Relaxed surfaces of PbZrO3 (R3c)

Miller indices refer to the conventional cell with roughly a = 5.9 Å, c = 14.6 Å. A slab's termination, or an adsorbate's site, needn't be the most stable one. Unless it was free, the lattice is the bulk crystal's, which may come from another functional.

A (01-12) slab (18 O, 6 Pb and 6 Zr atoms), relaxed in r2SCAN with the first 10 atoms held:
30
Lattice="5.8837 0 0 0 5.9306 0 0 0 25.5138" pbc="T T F"
O 5.674 0.001 11.677
O 3.152 2.967 11.677
Pb 2.942 0.537 11.949
Pb 0 3.502 11.949
O 1.438 1.683 13.513
O 1.503 4.649 13.513
Zr 0 0.274 13.837
O 4.235 1.475 13.811
Zr 2.942 3.239 13.837
O 4.59 4.44 13.811
Pb 2.756 0.55 7.705
O 2.395 2.857 7.677
Pb 0.186 3.515 7.705
O 0.547 5.823 7.677
O 4.656 1.871 9.4
O 4.17 4.837 9.4
Zr 5.861 0.255 9.59
Zr 2.964 3.22 9.59
O 1.851 1.202 9.85
O 1.091 4.168 9.85
O 0.199 0.036 15.925
O 2.743 3.001 15.925
Pb 3.077 0.486 16.008
Pb 5.748 3.451 16.008
O 4.4 1.612 17.752
O 4.425 4.577 17.752
Zr 0.077 0.232 17.872
Zr 2.865 3.198 17.872
O 1.535 1.59 18.115
O 1.407 4.555 18.115

A (11-20) slab (24 O, 8 Pb and 8 Zr atoms), relaxed in r2SCAN with the first 16 atoms held:
40
Lattice="5.9306 0 0 0.0935 8.3535 0 0 0 27.1223" pbc="T T F"
O 5.932 6.319 11.88
Zr 0.18 0.126 12.09
Pb 3.455 2.415 12.09
Zr 0.227 4.303 12.09
Pb 3.502 6.591 12.09
O 5.885 2.142 12.3
O 4.394 4.277 13.384
O 1.683 8.156 13.529
O 4.649 8.156 13.594
O 1.428 4.277 13.739
O 2.92 2.142 14.822
Zr 3.146 0.126 15.032
Pb 0.49 2.415 15.032
Zr 3.192 4.303 15.032
Pb 0.537 6.591 15.032
O 2.967 6.319 15.242
Pb 5.694 6.372 7.448
O 4.348 4.751 7.68
O 4.409 8.018 7.751
O 2.791 2.185 8.855
Pb 0.53 2.229 9.25
Zr 3.238 4.354 9.249
Zr 3.15 0.074 9.28
O 2.935 6.368 9.578
O 1.279 0.363 10.356
O 1.478 3.944 10.498
O 4.527 3.971 10.656
O 4.295 0.244 10.858
O 1.33 0.244 16.264
O 1.562 3.971 16.466
O 4.443 3.944 16.624
O 4.244 0.363 16.766
O 5.901 6.368 17.544
Zr 0.185 0.074 17.842
Pb 3.495 2.229 17.872
Zr 0.273 4.354 17.873
O 5.757 2.185 18.267
O 1.383 4.751 19.443
O 1.444 8.018 19.371
Pb 2.729 6.372 19.674

A (01-12) slab (18 O, 6 Pb and 6 Zr atoms), relaxed in r2SCAN with the first 10 atoms held:
30
Lattice="5.8837 0 0 0 5.9306 0 0 0 25.9659" pbc="T T F"
O 4.445 1.637 11.677
O 4.38 4.602 11.677
Zr 0 0.227 12.001
O 1.648 1.428 11.975
Zr 2.942 3.192 12.001
O 1.293 4.394 11.975
O 5.674 0.001 14.017
O 3.152 2.967 14.017
Pb 2.942 0.537 14.289
Pb 0 3.502 14.289
O 1.559 1.57 7.712
O 1.383 4.536 7.712
Zr 0.074 0.228 7.96
Zr 2.868 3.193 7.96
O 4.428 1.65 8.051
O 4.397 4.615 8.051
Pb 3.053 0.424 9.737
Pb 5.773 3.389 9.737
O 0.221 0.061 9.898
O 2.721 3.026 9.898
O 1.447 1.697 15.896
O 1.495 4.662 15.896
Zr 5.87 0.332 16.095
Zr 2.955 3.297 16.095
O 4.187 1.481 16.41
O 4.639 4.446 16.41
O 0.57 0.074 18.109
O 2.372 3.039 18.109
Pb 2.745 0.85 18.287
Pb 0.197 3.815 18.287

A (02-21) slab (30 O, 10 Pb and 10 Zr atoms), relaxed in r2SCAN with the first 17 atoms held:
50
Lattice="5.8837 0 0 -2.9418 9.8699 0 0 0 27.513" pbc="T T F"
Zr 0 2.027 11.796
O 4.38 0.48 12.161
O 1.293 0.417 12.519
O 3.152 5.362 12.464
Pb 0 5.962 12.484
Zr 0 9.21 13.051
O 1.503 7.663 13.416
O -0.21 2.675 13.719
Pb 2.942 3.276 13.739
O -1.293 7.601 13.774
Zr 2.942 6.523 14.306
O 1.438 4.977 14.671
Pb 0 0.589 14.994
O 4.235 4.914 15.029
O 0.21 9.859 14.974
Zr 0 3.836 15.561
O 1.503 2.29 15.926
O 0.064 1.592 7.31
Pb 0.224 3.58 8.16
O -1.251 8.593 8.273
Zr -2.817 9.766 8.283
O 1.542 8.601 8.78
O 2.331 3.525 8.866
Zr -0.037 7.415 9.413
O -1.503 5.973 9.697
O 0.342 0.787 10.046
Pb 2.919 1.599 9.96
O 1.334 6.002 10.161
Zr 2.94 4.812 10.41
O 4.55 3.163 10.754
O -0.283 8.11 11.247
Pb 2.922 8.569 11.321
O 1.753 3.037 11.472
Pb -0.143 7.793 16.178
O 2.79 7.088 16.31
O 4.603 2.26 16.442
Zr 2.894 1.125 16.8
O -1.588 9.468 17.066
O 0.397 4.725 17.397
Pb 2.864 5.11 17.384
O 1.141 9.271 17.625
Zr 2.88 8.364 18.211
O -1.281 7.097 18.622
O 2.947 1.652 18.786
Pb -0.554 2.215 18.959
O 1.85 6.653 19.021
Zr 0.057 5.737 19.089
O -2.554 9.611 19.684
Pb -0.342 9.575 19.833
O -0.554 4.208 20.069

A (11-26) slab (72 O, 24 Pb and 24 Zr atoms), relaxed in r2SCAN with the first 42 atoms held:
120
Lattice="10.1908 0 0 -3.3969 15.2644 0 0 0 26.2429" pbc="T T F"
O 1.782 3.94 11.248
O 5.179 11.572 11.248
Pb 6.794 3.399 11.572
Pb 8.492 7.215 11.572
Pb 0 11.031 11.572
Pb 1.698 14.847 11.572
O 4.386 4.775 11.938
O -2.408 12.407 11.938
O -1.073 4.887 12.03
O 2.324 12.519 12.03
O 2.324 1.121 12.071
O 5.721 8.753 12.071
O 7.783 1.232 12.164
Zr 3.397 2.847 12.24
Zr 5.095 6.664 12.24
O 0.989 8.865 12.164
Zr 6.794 10.48 12.24
Zr -1.698 14.296 12.24
O 5.179 2.068 12.854
O -1.615 9.7 12.854
O 6.878 6.207 13.121
O 0.084 13.84 13.121
Pb 0 1.851 13.446
Pb 1.698 5.667 13.446
Pb 3.397 9.483 13.446
Pb 5.095 13.299 13.446
O -0.709 7.043 13.812
O 2.688 14.675 13.812
O 7.419 3.389 13.945
O 4.023 7.155 13.904
O 0.626 11.021 13.945
O -2.771 14.787 13.904
O 2.688 3.5 14.038
O 6.085 11.132 14.038
Zr 6.794 1.299 14.114
Zr 8.492 5.115 14.114
Zr 0 8.931 14.114
Zr 1.698 12.747 14.114
O 0.084 4.336 14.728
O 3.481 11.968 14.728
O 8.576 0.843 14.995
O 1.782 8.475 14.995
O 6.391 1.723 6.847
Pb 8.578 2.142 7.455
O -0.129 14.926 7.736
Pb 0.477 6.424 7.841
Pb 3.62 14.084 7.766
O 7.617 7.984 7.916
Pb 1.925 10.054 7.874
O -1.229 11.559 7.922
O 5.853 4.57 7.989
O 8.815 0.144 8.282
Zr 5.542 2.612 8.316
O 2.261 7.873 8.357
O 1.163 4.475 8.555
Zr 7.003 6.125 8.585
Zr -1.694 9.719 8.588
O 4.526 12.187 8.576
Zr -0.135 13.225 8.584
O 1.685 12.565 9.005
O 8.62 5.237 9.093
O 0.104 9.291 9.248
Pb 2.086 1.017 9.328
O 6.973 2.008 9.474
Pb 3.214 4.912 9.619
O 3.909 2.511 9.658
Pb 6.615 12.739 9.681
Pb 5.01 8.889 9.806
O 9.585 2.411 10.002
O 2.753 10.11 9.98
O 7.412 10.148 10.122
O 0.596 6.508 10.235
O 6.111 6.652 10.226
O 3.769 14.242 10.184
Zr -0.01 4.291 10.324
Zr 3.392 12.102 10.318
O -0.777 14.046 10.27
Zr 8.537 0.614 10.372
Zr 1.717 8.144 10.407
O 3.512 7.476 10.993
O 6.731 14.844 10.975
Pb -2.007 11.801 15.175
Pb 3.176 0.912 15.322
Pb 4.756 4.492 15.427
Pb 6.477 8.112 15.378
O 0.956 1.714 15.715
O 4.361 9.324 15.74
O 5.734 1.6 15.844
O 2.477 5.584 15.82
O -1.071 9.515 15.761
O 5.624 13.365 15.786
O 7.709 5.676 15.906
O 1.091 13.255 15.996
Zr 6.7 15.148 16.038
Zr 1.487 3.747 16.19
Zr 3.209 7.521 16.181
Zr 4.936 11.269 16.162
O -1.687 14.219 16.536
O 5.074 6.659 16.597
O 3.336 2.855 16.736
O 6.853 10.807 16.798
Pb 3.734 14.132 17.216
Zr -0.107 13.567 17.467
O 5.752 4.069 17.626
Zr 6.855 5.853 17.642
O 7.297 8.007 17.598
Zr -1.689 9.668 17.629
Zr 5.157 2.032 17.669
O 3.967 11.956 17.683
O 9.196 0.196 17.794
O 0.522 4.184 17.8
O 4.062 0.183 17.892
O 2.469 8.014 17.901
O -0.689 11.659 17.911
O -0.285 8.787 18.721
O 6.682 1.477 18.772
Pb 1.63 9.789 18.752
Pb 8.735 2.024 18.916
O 8.208 5.459 18.989
Pb 0.091 5.985 19.033

A (01-15) slab (30 O, 10 Pb and 10 Zr atoms), relaxed in r2SCAN with the first 17 atoms held:
50
Lattice="5.8837 0 0 2.9418 9.7853 0 0 0 27.629" pbc="T T F"
Pb 2.942 4.776 11.744
Zr 2.942 1.05 12.073
O 4.38 2.463 12.382
O 2.732 7.089 12.535
O 1.293 2.148 12.563
Pb 5.884 7.457 13.009
Zr 5.884 3.732 13.339
O 4.445 5.145 13.648
O 1.648 4.829 13.828
O 6.094 9.771 13.801
Pb 5.884 0.354 14.275
Zr 2.942 6.414 14.605
O 4.38 7.827 14.914
O 5.674 2.667 15.066
O 7.177 7.511 15.094
Pb 2.942 3.035 15.541
Zr 5.884 9.095 15.87
O 2.706 1.586 7.263
Pb 2.909 6.809 8.041
Zr 2.922 3.047 8.468
O 1.589 4.529 8.481
Pb 5.57 9.561 8.624
O 4.672 3.97 8.717
O 3.355 8.973 8.865
Zr 5.925 5.364 9.594
O 7.302 6.987 9.703
O 4.246 6.546 9.889
O 2.731 1.808 10.048
Pb 5.812 1.847 10.53
Zr 2.977 8.241 10.791
O 6.159 4.512 11.326
O 7.56 9.711 11.268
O 4.599 9.264 11.436
O 1.522 0.729 16.172
O 2.849 5.371 16.356
Pb 6.3 5.464 16.475
O 4.578 0.348 16.587
Zr 5.872 2.012 17.18
O 1.508 3.314 17.388
O 5.618 7.919 17.52
O 4.309 3.261 17.594
Pb 8.474 8.725 18.519
Zr 2.986 4.627 18.599
O 7.119 5.794 18.656
O 0.376 1.04 18.918
Pb 2.663 1.388 19.315
Zr 5.804 7.089 19.293
O 4.055 6.141 19.423
O 2.653 3.412 20.033
O 6.753 8.615 20.055
